Relaxed surfaces of NbTa2S6 (P-31m)

Miller indices refer to the conventional cell with roughly a = 5.8 Å, c = 5.8 Å. A slab's termination, or an adsorbate's site, needn't be the most stable one. Unless it was free, the lattice is the bulk crystal's, which may come from another functional.

A (0001) slab (3 Nb, 18 S and 6 Ta atoms), relaxed in r2SCAN+rVV10:
27
Lattice="5.837 0 0 -2.9185 5.055 0 0 0 29.8313" pbc="T T F"
S 3.874 0 7.443
S 0.981 1.7 7.443
S -1.937 3.355 7.443
Nb 0 0 8.967
Ta 2.918 1.685 8.966
Ta 0 3.37 8.966
S 1.963 0 10.485
S -0.981 1.7 10.485
S 1.937 3.355 10.485
S 3.874 0 13.395
S 0.981 1.7 13.395
S -1.937 3.355 13.395
Nb 0 0 14.916
Ta 2.918 1.685 14.916
Ta 0 3.37 14.916
S 1.963 0 16.437
S -0.981 1.7 16.437
S 1.937 3.355 16.437
S 3.874 0 19.346
S 0.981 1.7 19.346
S -1.937 3.355 19.346
Nb 0 0 20.864
Ta 2.918 1.685 20.865
Ta 0 3.37 20.865
S 1.963 0 22.388
S -0.981 1.7 22.388
S 1.937 3.355 22.388
